Relaxed structures: P4/nmm LiOH(001) on Fm-3m NaH(100)

5 cells of LiOH(001) on 5 of NaH(100), with [1-20] along [01-3]; the film is strained by −4.0% and −4.0% in the plane and +3.5% along its normal. The learned potential PET-MAD placed the film on the substrate, for up to three pairs of terminations. DFT then relaxed up to 6 Å on each side of the interface, with the rest of the substrate held and the rest of the film rigid, and the same atoms of each slab alone.

The interface (90 H, 50 Li, 40 Na and 50 O atoms), relaxed in r2SCAN+rVV10:
230
Lattice="3.3651 6.7302 0 -6.7302 3.3651 0 0 0 51.84" pbc="T T F"
H -0.002 0.004 6.652
Na -1.68 1.683 6.674
H -3.367 3.369 6.652
H -0.002 3.369 6.652
Na -5.045 5.048 6.674
Na -1.68 5.048 6.674
Na 1.685 5.048 6.674
H -3.367 6.734 6.652
H -0.002 6.734 6.652
Na -1.68 8.413 6.674
H -1.68 1.69 9.048
Na -6.72 3.372 9.042
Na -3.355 3.372 9.042
Na 0.01 3.372 9.042
H -5.045 5.055 9.048
H -1.68 5.055 9.048
H 1.685 5.055 9.048
Na -3.355 6.737 9.042
Na 0.01 6.737 9.042
H -1.68 8.42 9.048
H 0 0 11.416
Na -1.683 1.683 11.416
H -3.365 3.365 11.416
H 0 3.365 11.416
Na -5.048 5.048 11.416
Na -1.683 5.048 11.416
Na 1.683 5.048 11.416
H -3.365 6.73 11.416
H 0 6.73 11.416
Na -1.683 8.413 11.416
Na 0 0 13.796
H -1.683 1.683 13.796
Na -3.365 3.365 13.796
Na 0 3.365 13.796
H -5.048 5.048 13.796
H -1.683 5.048 13.796
H 1.683 5.048 13.796
Na -3.365 6.73 13.796
Na 0 6.73 13.796
H -1.683 8.413 13.796
H 0 0 16.175
Na -1.683 1.683 16.175
H -3.365 3.365 16.175
H 0 3.365 16.175
Na -5.048 5.048 16.175
Na -1.683 5.048 16.175
Na 1.683 5.048 16.175
H -3.365 6.73 16.175
H 0 6.73 16.175
Na -1.683 8.413 16.175
Na 0 0 18.555
H -1.683 1.683 18.555
Na -3.365 3.365 18.555
Na 0 3.365 18.555
H -5.048 5.048 18.555
H -1.683 5.048 18.555
H 1.683 5.048 18.555
Na -3.365 6.73 18.555
Na 0 6.73 18.555
H -1.683 8.413 18.555
Na -1.675 1.693 20.909
H -3.377 3.362 20.924
H 0.012 3.37 20.923
Na -5.059 5.033 20.9
Na -1.669 5.047 20.921
Na 1.667 5.046 20.933
H -3.365 6.735 20.923
H -0.015 6.747 20.938
Na -1.695 8.418 20.946
H -3.367 10.074 20.94
H -1.679 1.724 23.155
H -4.988 4.983 23.172
H -1.687 5.113 23.224
Na -3.268 3.37 23.331
H 1.655 5.011 23.279
Na -3.448 6.658 23.266
Na 0.041 6.779 23.335
Na -0.066 0.068 23.373
Na -0.018 3.326 23.427
H -1.766 8.388 23.451
H -5.406 5.013 24.636
H -1.322 4.736 24.71
H 1.656 5.741 24.745
H -0.989 8.831 24.852
H -2.566 7.616 25.007
O -1.049 4.397 25.594
O -5.761 5.057 25.555
O 1.645 6.295 25.557
O -3.863 2.358 25.659
O -2.983 7.147 25.746
Li -0.402 0.669 26.391
Li -0.059 3.017 26.448
Li -2.438 3.364 26.447
Li 0.619 7.701 26.381
Li -4.394 6.083 26.474
Li -4.8 3.749 26.581
Li 0.304 5.345 26.556
Li -2.012 5.743 26.616
Li -4.079 8.429 26.676
Li -1.697 8.126 26.898
O -1.421 1.996 27.29
O 1.284 3.987 27.433
O -3.405 4.729 27.408
O -0.625 6.71 27.499
O -2.792 9.528 27.527
H -1.438 1.938 28.248
H 1.242 3.927 28.39
H -3.415 4.733 28.368
H -0.48 6.663 28.447
H -2.859 9.698 28.469
H -3.735 2.383 28.968
H -1.074 4.379 28.967
H -5.752 5.092 28.967
H 1.659 6.369 28.967
H -3.067 7.082 28.968
O -3.743 2.367 29.927
O -1.051 4.386 29.927
O -5.762 5.059 29.927
O 1.641 6.405 29.927
O -3.07 7.078 29.927
Li -0.378 0.683 30.825
Li -0.042 3.039 30.824
Li -2.397 3.375 30.825
Li -4.754 3.712 30.824
Li 0.295 5.394 30.825
Li -2.061 5.732 30.824
Li -4.416 6.067 30.825
Li 0.631 7.751 30.824
Li -1.724 8.086 30.825
Li -4.08 8.424 30.824
O -1.388 2.03 31.723
O 1.304 4.049 31.723
O -3.407 4.722 31.723
O -0.715 6.741 31.723
O -2.734 9.433 31.723
H -1.387 2.033 32.687
H 1.305 4.052 32.687
H -3.406 4.725 32.687
H -0.714 6.744 32.687
H -2.733 9.436 32.687
H -3.742 2.368 33.193
H -1.05 4.387 33.193
H -5.761 5.06 33.193
H 1.642 6.406 33.193
H -3.069 7.079 33.193
O -3.743 2.367 34.156
O -1.051 4.386 34.156
O -5.762 5.059 34.156
O 1.641 6.405 34.156
O -3.07 7.078 34.156
Li -0.378 0.683 35.055
Li -0.042 3.039 35.054
Li -2.397 3.375 35.055
Li -4.754 3.712 35.054
Li 0.295 5.394 35.055
Li -2.061 5.732 35.054
Li -4.416 6.067 35.055
Li 0.631 7.751 35.054
Li -1.724 8.086 35.055
Li -4.08 8.424 35.054
O -1.388 2.03 35.953
O 1.304 4.049 35.953
O -3.407 4.722 35.953
O -0.715 6.741 35.953
O -2.734 9.433 35.953
H -1.387 2.033 36.916
H 1.305 4.052 36.916
H -3.406 4.725 36.916
H -0.714 6.744 36.916
H -2.733 9.436 36.916
H -3.742 2.368 37.422
H -1.05 4.387 37.422
H -5.761 5.06 37.422
H 1.642 6.406 37.422
H -3.069 7.079 37.422
O -3.743 2.367 38.386
O -1.051 4.386 38.386
O -5.762 5.059 38.386
O 1.641 6.405 38.386
O -3.07 7.078 38.386
Li -0.378 0.683 39.284
Li -0.042 3.039 39.283
Li -2.397 3.375 39.284
Li -4.754 3.712 39.283
Li 0.295 5.394 39.284
Li -2.061 5.732 39.283
Li -4.416 6.067 39.284
Li 0.631 7.751 39.283
Li -1.724 8.086 39.284
Li -4.08 8.424 39.283
O -1.388 2.03 40.182
O 1.304 4.049 40.182
O -3.407 4.722 40.182
O -0.715 6.741 40.182
O -2.734 9.433 40.182
H -1.392 2.031 41.141
H 1.3 4.05 41.141
H -3.411 4.724 41.141
H -0.719 6.743 41.141
H -2.738 9.435 41.141
H -3.76 2.356 41.645
H -1.068 4.375 41.645
H -5.779 5.048 41.645
H 1.624 6.394 41.645
H -3.087 7.067 41.645
O -3.751 2.357 42.605
O -1.059 4.377 42.605
O -5.77 5.05 42.605
O 1.634 6.396 42.605
O -3.078 7.069 42.605
Li -0.388 0.675 43.503
Li -0.051 3.031 43.503
Li -2.407 3.367 43.503
Li -4.762 3.704 43.503
Li 0.285 5.386 43.503
Li -2.07 5.723 43.503
Li -4.426 6.059 43.503
Li 0.622 7.742 43.503
Li -1.734 8.078 43.503
Li -4.089 8.415 43.503
O -1.397 2.021 44.396
O 1.296 4.04 44.396
O -3.416 4.713 44.396
O -0.724 6.732 44.396
O -2.743 9.424 44.396
H -1.396 2.017 45.351
H 1.296 4.036 45.351
H -3.415 4.709 45.351
H -0.723 6.728 45.351
H -2.742 9.42 45.351

The strained slab of P4/nmm LiOH(001) alone (50 H, 50 Li and 50 O atoms), relaxed in r2SCAN+rVV10:
150
Lattice="3.3651 6.7302 0 -6.7302 3.3651 0 0 0 33.6" pbc="T T F"
H -3.734 2.359 6.503
H -1.046 4.378 6.505
H -5.756 5.051 6.502
H 1.65 6.395 6.503
H -3.062 7.068 6.504
O -3.737 2.362 7.458
O -1.047 4.381 7.46
O -5.757 5.054 7.457
O 1.646 6.399 7.458
O -3.065 7.073 7.459
Li -4.747 3.709 8.348
Li 0.638 7.747 8.349
Li -0.373 0.68 8.351
Li -0.037 3.036 8.351
Li -2.392 3.372 8.354
Li 0.3 5.39 8.351
Li -2.055 5.728 8.353
Li -4.412 6.064 8.351
Li -1.718 8.084 8.352
Li -4.074 8.42 8.351
O -1.379 2.026 9.249
O 1.312 4.045 9.25
O -3.4 4.718 9.25
O -0.706 6.738 9.249
O -2.726 9.43 9.249
H -1.396 2.019 10.209
H 1.293 4.042 10.209
H -3.418 4.716 10.209
H -0.722 6.734 10.209
H -2.739 9.428 10.209
H -3.753 2.364 10.715
H -1.065 4.384 10.715
H -5.774 5.059 10.715
H 1.63 6.402 10.715
H -3.083 7.078 10.715
O -3.744 2.365 11.674
O -1.052 4.384 11.674
O -5.763 5.057 11.674
O 1.64 6.403 11.674
O -3.071 7.076 11.674
Li -0.379 0.681 12.572
Li -0.044 3.038 12.571
Li -2.398 3.373 12.572
Li -4.755 3.711 12.571
Li 0.294 5.393 12.572
Li -2.063 5.73 12.571
Li -4.418 6.066 12.572
Li 0.629 7.749 12.571
Li -1.725 8.085 12.572
Li -4.082 8.422 12.571
O -1.389 2.028 13.47
O 1.303 4.047 13.47
O -3.408 4.72 13.47
O -0.716 6.739 13.47
O -2.735 9.431 13.47
H -1.388 2.031 14.434
H 1.304 4.05 14.434
H -3.407 4.723 14.434
H -0.715 6.742 14.434
H -2.734 9.434 14.434
H -3.743 2.366 14.94
H -1.051 4.386 14.94
H -5.762 5.059 14.94
H 1.641 6.405 14.94
H -3.07 7.078 14.94
O -3.744 2.365 15.903
O -1.052 4.384 15.903
O -5.763 5.057 15.903
O 1.64 6.403 15.903
O -3.071 7.076 15.903
Li -0.379 0.681 16.802
Li -0.044 3.038 16.801
Li -2.398 3.373 16.802
Li -4.755 3.711 16.801
Li 0.294 5.393 16.802
Li -2.063 5.73 16.801
Li -4.418 6.066 16.802
Li 0.629 7.749 16.801
Li -1.725 8.085 16.802
Li -4.082 8.422 16.801
O -1.389 2.028 17.7
O 1.303 4.047 17.7
O -3.408 4.72 17.7
O -0.716 6.739 17.7
O -2.735 9.431 17.7
H -1.388 2.031 18.663
H 1.304 4.05 18.663
H -3.407 4.723 18.663
H -0.715 6.742 18.663
H -2.734 9.434 18.663
H -3.743 2.366 19.169
H -1.051 4.386 19.169
H -5.762 5.059 19.169
H 1.641 6.405 19.169
H -3.07 7.078 19.169
O -3.744 2.365 20.133
O -1.052 4.384 20.133
O -5.763 5.057 20.133
O 1.64 6.403 20.133
O -3.071 7.076 20.133
Li -0.379 0.681 21.031
Li -0.044 3.038 21.03
Li -2.398 3.373 21.031
Li -4.755 3.711 21.03
Li 0.294 5.393 21.031
Li -2.063 5.73 21.03
Li -4.418 6.066 21.031
Li 0.629 7.749 21.03
Li -1.725 8.085 21.031
Li -4.082 8.422 21.03
O -1.389 2.028 21.929
O 1.303 4.047 21.929
O -3.408 4.72 21.929
O -0.716 6.739 21.929
O -2.735 9.431 21.929
H -1.393 2.03 22.888
H 1.299 4.049 22.888
H -3.412 4.722 22.888
H -0.72 6.741 22.888
H -2.739 9.433 22.888
H -3.761 2.354 23.392
H -1.069 4.373 23.392
H -5.78 5.046 23.392
H 1.623 6.392 23.392
H -3.088 7.065 23.392
O -3.752 2.356 24.352
O -1.06 4.375 24.352
O -5.771 5.048 24.352
O 1.632 6.394 24.352
O -3.079 7.067 24.352
Li -0.052 3.029 25.25
Li -4.763 3.702 25.25
Li -2.071 5.721 25.25
Li 0.621 7.74 25.25
Li -4.09 8.413 25.25
Li -0.39 0.673 25.25
Li -2.409 3.365 25.25
Li 0.283 5.384 25.25
Li -4.428 6.057 25.25
Li -1.736 8.076 25.25
O -1.398 2.019 26.143
O 1.294 4.038 26.143
O -3.417 4.711 26.143
O -0.725 6.73 26.143
O -2.744 9.422 26.143
H -1.397 2.015 27.098
H 1.295 4.034 27.098
H -3.416 4.707 27.098
H -0.724 6.726 27.098
H -2.743 9.418 27.098
